Relaxed structures from a DFT study of the reaction SiHCl3(g) → SiHCl2* + Cl* (dissociative adsorption; SiHCl2 goes to the Si atom and Cl to the Ga atom) at the two atoms of one dimer (bare Si and bare Ga) on otherwise H-covered Si(001)-2×1

They can include metastable forms and reference structures, such as a clean host or a free molecule. Learned potentials proposed many of the starting structures, and made any amorphous part.

A slab (Cl3GaH47Si112, net moment 1 μB), relaxed in r2SCAN+rVV10 with the first 64 atoms held:
163
Lattice="15.3748 0 0 0 15.3748 0 0 0 27.5" pbc="T T F"
H 1.922 0.789 6
H 5.766 0.789 6
H 9.609 0.789 6
H 13.453 0.789 6
H 1.922 3.055 6
H 5.766 3.055 6
H 9.609 3.055 6
H 13.453 3.055 6
H 1.922 4.633 6
H 5.766 4.633 6
H 9.609 4.633 6
H 13.453 4.633 6
H 1.922 6.899 6
H 5.766 6.899 6
H 9.609 6.899 6
H 13.453 6.899 6
H 1.922 8.476 6
H 5.766 8.476 6
H 9.609 8.476 6
H 13.453 8.476 6
H 1.922 10.742 6
H 5.766 10.742 6
H 9.609 10.742 6
H 13.453 10.742 6
H 1.922 12.32 6
H 5.766 12.32 6
H 9.609 12.32 6
H 13.453 12.32 6
H 1.922 14.586 6
H 5.766 14.586 6
H 9.609 14.586 6
H 13.453 14.586 6
Si 1.922 1.922 6.968
Si 5.766 1.922 6.968
Si 9.609 1.922 6.968
Si 13.453 1.922 6.968
Si 1.922 5.766 6.968
Si 5.766 5.766 6.968
Si 9.609 5.766 6.968
Si 13.453 5.766 6.968
Si 1.922 9.609 6.968
Si 5.766 9.609 6.968
Si 9.609 9.609 6.968
Si 13.453 9.609 6.968
Si 1.922 13.453 6.968
Si 5.766 13.453 6.968
Si 9.609 13.453 6.968
Si 13.453 13.453 6.968
Si 0 1.922 8.327
Si 3.844 1.922 8.327
Si 7.687 1.922 8.327
Si 11.531 1.922 8.327
Si 0 5.766 8.327
Si 3.844 5.766 8.327
Si 7.687 5.766 8.327
Si 11.531 5.766 8.327
Si 0 9.609 8.327
Si 3.844 9.609 8.327
Si 7.687 9.609 8.327
Si 11.531 9.609 8.327
Si 0 13.453 8.327
Si 3.844 13.453 8.327
Si 7.687 13.453 8.327
Si 11.531 13.453 8.327
Si 3.875 0 9.682
Si 7.653 0 9.681
Si 11.565 0 9.684
Si 15.341 0 9.684
Si 3.872 3.841 9.677
Si 7.659 3.843 9.681
Si 11.564 3.846 9.688
Si 15.343 3.841 9.68
Si 3.875 7.688 9.683
Si 7.665 7.688 9.692
Si 11.56 7.688 9.694
Si 15.335 7.688 9.69
Si 3.872 11.534 9.677
Si 7.661 11.531 9.683
Si 11.564 11.528 9.689
Si 15.343 11.533 9.68
Si 1.921 0.001 10.956
Si 9.607 -0.001 10.952
Si 1.921 3.841 10.955
Si 9.607 3.849 10.966
Si 1.919 7.688 10.958
Si 9.614 7.688 10.99
Si 1.921 11.533 10.955
Si 9.61 11.522 10.971
Si 5.764 0.001 11.12
Si 13.453 0 11.128
Si 5.761 3.83 11.104
Si 13.461 3.84 11.122
Si 5.766 7.687 11.119
Si 13.447 7.688 11.142
Si 5.762 11.545 11.104
Si 13.461 11.534 11.124
Si 1.921 1.922 12.273
Si 9.607 1.919 12.27
Si 1.923 5.763 12.27
Si 9.616 5.763 12.312
Si 1.923 9.613 12.273
Si 9.622 9.607 12.321
Si 1.922 13.454 12.272
Si 9.608 13.455 12.27
Si 5.764 1.92 12.519
Si 13.452 1.922 12.53
Si 5.757 5.744 12.494
Si 13.461 5.752 12.532
Si 5.758 9.631 12.494
Si 13.462 9.623 12.537
Si 5.765 13.456 12.518
Si 13.452 13.453 12.53
Si 3.747 5.752 13.746
Si 3.748 9.624 13.746
Si 0.11 1.922 13.769
Si 3.736 1.921 13.763
Si 7.792 1.919 13.76
Si 11.416 1.906 13.766
Si 11.457 5.692 13.798
Si 0.119 5.761 13.775
Si 7.749 5.755 13.765
Si 0.119 9.615 13.78
Si 7.749 9.62 13.767
Si 11.464 9.681 13.816
Si 0.112 13.455 13.767
Si 3.738 13.456 13.761
Si 7.792 13.456 13.759
Si 11.417 13.469 13.766
Ga 10.633 7.683 14.795
Si 0.722 0 14.987
Si 3.13 0.001 14.984
Si 8.398 0 14.983
Si 10.805 0 14.986
Si 0.729 3.839 14.992
Si 3.136 3.843 14.983
Si 8.387 3.838 14.986
Si 10.796 3.8 14.999
Si 0.792 7.687 14.962
Si 3.187 7.688 14.953
Si 8.229 7.687 14.979
Si 0.733 11.54 14.991
Si 3.14 11.534 14.982
Si 8.386 11.538 14.987
Si 10.795 11.579 15.004
H 13.374 7.472 15.853
H 0.188 -0.001 16.382
H 3.668 0 16.377
H 7.858 0 16.376
H 11.342 0.001 16.38
H 0.197 3.835 16.387
H 3.678 3.848 16.375
H 7.851 3.823 16.38
H 11.325 3.795 16.396
H 0.358 7.682 16.391
H 3.707 7.687 16.352
H 3.681 11.531 16.373
H 0.208 11.553 16.388
H 7.849 11.554 16.381
H 11.318 11.594 16.403
Si 13.152 7.631 17.293
Cl 11.104 7.564 17.547
Cl 13.796 9.429 17.956
Cl 13.969 6.11 18.344

A slab (Cl3GaH47Si112, net moment 1 μB), relaxed in r2SCAN+rVV10 with the first 64 atoms held:
163
Lattice="15.3748 0 0 0 15.3748 0 0 0 27.5" pbc="T T F"
H 1.922 0.789 6
H 5.766 0.789 6
H 9.609 0.789 6
H 13.453 0.789 6
H 1.922 3.055 6
H 5.766 3.055 6
H 9.609 3.055 6
H 13.453 3.055 6
H 1.922 4.633 6
H 5.766 4.633 6
H 9.609 4.633 6
H 13.453 4.633 6
H 1.922 6.899 6
H 5.766 6.899 6
H 9.609 6.899 6
H 13.453 6.899 6
H 1.922 8.476 6
H 5.766 8.476 6
H 9.609 8.476 6
H 13.453 8.476 6
H 1.922 10.742 6
H 5.766 10.742 6
H 9.609 10.742 6
H 13.453 10.742 6
H 1.922 12.32 6
H 5.766 12.32 6
H 9.609 12.32 6
H 13.453 12.32 6
H 1.922 14.586 6
H 5.766 14.586 6
H 9.609 14.586 6
H 13.453 14.586 6
Si 1.922 1.922 6.968
Si 5.766 1.922 6.968
Si 9.609 1.922 6.968
Si 13.453 1.922 6.968
Si 1.922 5.766 6.968
Si 5.766 5.766 6.968
Si 9.609 5.766 6.968
Si 13.453 5.766 6.968
Si 1.922 9.609 6.968
Si 5.766 9.609 6.968
Si 9.609 9.609 6.968
Si 13.453 9.609 6.968
Si 1.922 13.453 6.968
Si 5.766 13.453 6.968
Si 9.609 13.453 6.968
Si 13.453 13.453 6.968
Si 0 1.922 8.327
Si 3.844 1.922 8.327
Si 7.687 1.922 8.327
Si 11.531 1.922 8.327
Si 0 5.766 8.327
Si 3.844 5.766 8.327
Si 7.687 5.766 8.327
Si 11.531 5.766 8.327
Si 0 9.609 8.327
Si 3.844 9.609 8.327
Si 7.687 9.609 8.327
Si 11.531 9.609 8.327
Si 0 13.453 8.327
Si 3.844 13.453 8.327
Si 7.687 13.453 8.327
Si 11.531 13.453 8.327
Si 3.874 -0.001 9.682
Si 7.649 -0.001 9.678
Si 11.564 0 9.682
Si 15.342 -0.001 9.682
Si 3.876 3.843 9.681
Si 7.661 3.847 9.689
Si 11.563 3.846 9.688
Si 15.347 3.841 9.679
Si 3.877 7.687 9.684
Si 7.664 7.685 9.695
Si 11.56 7.686 9.692
Si 15.337 7.686 9.689
Si 3.874 11.533 9.68
Si 7.653 11.532 9.681
Si 11.561 11.53 9.685
Si 15.347 11.535 9.676
Si 9.604 15.373 10.946
Si 1.921 -0.001 10.957
Si 1.923 3.843 10.958
Si 9.613 3.86 10.977
Si 1.921 7.686 10.958
Si 9.615 7.685 10.99
Si 1.922 11.532 10.956
Si 9.603 11.529 10.96
Si 5.763 3.84 11.119
Si 13.462 3.837 11.117
Si 5.766 7.687 11.126
Si 13.447 7.683 11.138
Si 5.76 11.535 11.118
Si 13.463 11.54 11.11
Si 5.762 15.373 11.121
Si 13.454 15.373 11.122
Si 1.921 1.92 12.272
Si 9.601 1.917 12.26
Si 1.923 5.764 12.276
Si 9.631 5.774 12.338
Si 1.922 9.609 12.271
Si 9.609 9.615 12.3
Si 1.92 13.452 12.273
Si 9.604 13.456 12.267
Si 5.762 1.918 12.519
Si 13.456 1.918 12.521
Si 13.466 5.743 12.529
Si 5.76 5.757 12.519
Si 5.755 9.618 12.517
Si 13.467 9.63 12.509
Si 5.761 13.453 12.522
Si 13.453 13.453 12.524
Si 11.416 1.89 13.743
Si 0.109 1.918 13.766
Si 3.735 1.918 13.763
Si 7.79 1.915 13.757
Si 11.485 5.684 13.829
Si 0.114 5.76 13.773
Si 3.736 5.764 13.764
Si 7.763 5.77 13.79
Si 0.11 9.612 13.762
Si 3.732 9.611 13.763
Si 7.762 9.606 13.78
Si 11.463 9.695 13.757
Si 0.108 13.452 13.767
Si 3.733 13.452 13.766
Si 7.792 13.453 13.76
Si 11.418 13.467 13.758
Ga 10.708 7.708 14.789
Si 3.126 -0.001 14.985
Si 0.73 3.836 14.985
Si 3.136 3.84 14.983
Si 8.388 3.832 14.983
Si 10.794 3.771 14.984
Si 0.717 7.69 14.983
Si 3.127 7.688 14.982
Si 8.292 7.692 15.018
Si 0.718 11.531 14.986
Si 3.126 11.531 14.986
Si 8.393 11.535 14.985
Si 10.802 11.57 14.984
Si 0.718 15.373 14.986
Si 8.4 15.372 14.982
Si 10.807 15.371 14.98
H 0.183 0 16.38
H 3.662 0 16.379
H 7.863 0 16.375
H 11.35 0.006 16.371
H 11.31 3.701 16.382
H 0.211 3.82 16.385
H 3.67 3.839 16.377
H 7.868 3.809 16.384
H 0.188 7.699 16.38
H 3.66 7.69 16.377
H 0.181 11.528 16.379
H 3.662 11.531 16.379
H 7.867 11.554 16.382
H 11.339 11.569 16.379
Cl 11.782 8.304 17.324
H 10.55 5.734 17.644
Cl 13.434 5.467 17.688
Si 11.725 6.43 18.177
Cl 11.579 6.648 20.182

A slab (Cl3GaH47Si112, net moment 1 μB), relaxed in r2SCAN+rVV10 with the first 64 atoms held:
163
Lattice="15.3748 0 0 0 15.3748 0 0 0 27.5" pbc="T T F"
H 1.922 0.789 6
H 5.766 0.789 6
H 9.609 0.789 6
H 13.453 0.789 6
H 1.922 3.055 6
H 5.766 3.055 6
H 9.609 3.055 6
H 13.453 3.055 6
H 1.922 4.633 6
H 5.766 4.633 6
H 9.609 4.633 6
H 13.453 4.633 6
H 1.922 6.899 6
H 5.766 6.899 6
H 9.609 6.899 6
H 13.453 6.899 6
H 1.922 8.476 6
H 5.766 8.476 6
H 9.609 8.476 6
H 13.453 8.476 6
H 1.922 10.742 6
H 5.766 10.742 6
H 9.609 10.742 6
H 13.453 10.742 6
H 1.922 12.32 6
H 5.766 12.32 6
H 9.609 12.32 6
H 13.453 12.32 6
H 1.922 14.586 6
H 5.766 14.586 6
H 9.609 14.586 6
H 13.453 14.586 6
Si 1.922 1.922 6.968
Si 5.766 1.922 6.968
Si 9.609 1.922 6.968
Si 13.453 1.922 6.968
Si 1.922 5.766 6.968
Si 5.766 5.766 6.968
Si 9.609 5.766 6.968
Si 13.453 5.766 6.968
Si 1.922 9.609 6.968
Si 5.766 9.609 6.968
Si 9.609 9.609 6.968
Si 13.453 9.609 6.968
Si 1.922 13.453 6.968
Si 5.766 13.453 6.968
Si 9.609 13.453 6.968
Si 13.453 13.453 6.968
Si 0 1.922 8.327
Si 3.844 1.922 8.327
Si 7.687 1.922 8.327
Si 11.531 1.922 8.327
Si 0 5.766 8.327
Si 3.844 5.766 8.327
Si 7.687 5.766 8.327
Si 11.531 5.766 8.327
Si 0 9.609 8.327
Si 3.844 9.609 8.327
Si 7.687 9.609 8.327
Si 11.531 9.609 8.327
Si 0 13.453 8.327
Si 3.844 13.453 8.327
Si 7.687 13.453 8.327
Si 11.531 13.453 8.327
Si 3.874 0 9.683
Si 7.648 0 9.679
Si 11.564 0 9.682
Si 15.343 0 9.682
Si 3.874 3.842 9.679
Si 7.657 3.846 9.686
Si 11.563 3.845 9.686
Si 15.347 3.841 9.677
Si 3.878 7.687 9.684
Si 7.664 7.687 9.696
Si 11.56 7.687 9.693
Si 15.337 7.687 9.689
Si 3.874 11.533 9.679
Si 7.657 11.529 9.686
Si 11.563 11.529 9.686
Si 15.347 11.534 9.678
Si 9.603 0 10.945
Si 1.92 0 10.958
Si 1.922 3.842 10.956
Si 9.609 3.852 10.968
Si 1.922 7.687 10.956
Si 9.615 7.687 10.993
Si 1.922 11.533 10.956
Si 9.609 11.523 10.969
Si 5.762 0 11.122
Si 13.455 0 11.121
Si 5.76 3.837 11.116
Si 13.462 3.835 11.113
Si 5.766 7.687 11.127
Si 13.446 7.687 11.138
Si 5.76 11.538 11.116
Si 13.462 11.539 11.113
Si 1.92 1.922 12.274
Si 9.602 1.917 12.264
Si 1.923 5.764 12.27
Si 9.623 5.766 12.323
Si 1.924 9.611 12.27
Si 9.623 9.608 12.323
Si 1.92 13.453 12.274
Si 9.603 13.458 12.264
Si 5.761 1.92 12.523
Si 13.455 1.919 12.522
Si 13.467 5.744 12.518
Si 5.752 5.752 12.515
Si 5.752 9.623 12.514
Si 13.467 9.631 12.518
Si 5.761 13.455 12.523
Si 13.455 13.456 12.522
Si 11.417 1.898 13.749
Si 11.417 13.476 13.749
Si 0.108 1.921 13.768
Si 3.733 1.921 13.766
Si 7.792 1.918 13.759
Si 11.481 5.675 13.803
Si 0.115 5.761 13.763
Si 3.732 5.762 13.764
Si 7.756 5.756 13.781
Si 0.115 9.614 13.763
Si 3.732 9.613 13.764
Si 7.756 9.619 13.781
Si 11.481 9.7 13.804
Si 0.108 13.454 13.768
Si 3.733 13.454 13.766
Si 7.792 13.456 13.759
Ga 10.677 7.687 14.743
Si 0.717 0 14.987
Si 3.125 0 14.986
Si 8.401 0 14.982
Si 10.808 0 14.978
Si 0.719 3.842 14.987
Si 3.126 3.842 14.987
Si 8.395 3.832 14.992
Si 10.803 3.781 14.992
Si 0.717 7.688 14.979
Si 3.127 7.688 14.98
Si 8.275 7.687 14.985
Si 0.719 11.533 14.987
Si 3.126 11.533 14.987
Si 8.394 11.543 14.992
Si 10.803 11.593 14.992
H 0.182 0 16.381
H 3.661 0 16.38
H 7.864 -0.001 16.375
H 11.351 0 16.369
H 11.347 3.746 16.381
H 0.181 3.845 16.38
H 3.664 3.843 16.38
H 7.863 3.811 16.387
H 0.186 7.689 16.375
H 3.659 7.688 16.375
H 0.182 11.53 16.381
H 3.664 11.532 16.38
H 7.863 11.564 16.388
H 11.347 11.629 16.382
Cl 10.308 6.043 18.031
Cl 10.278 9.351 18.05
H 7.944 7.673 18.299
Si 9.339 7.684 18.747
Cl 9.413 7.672 20.774
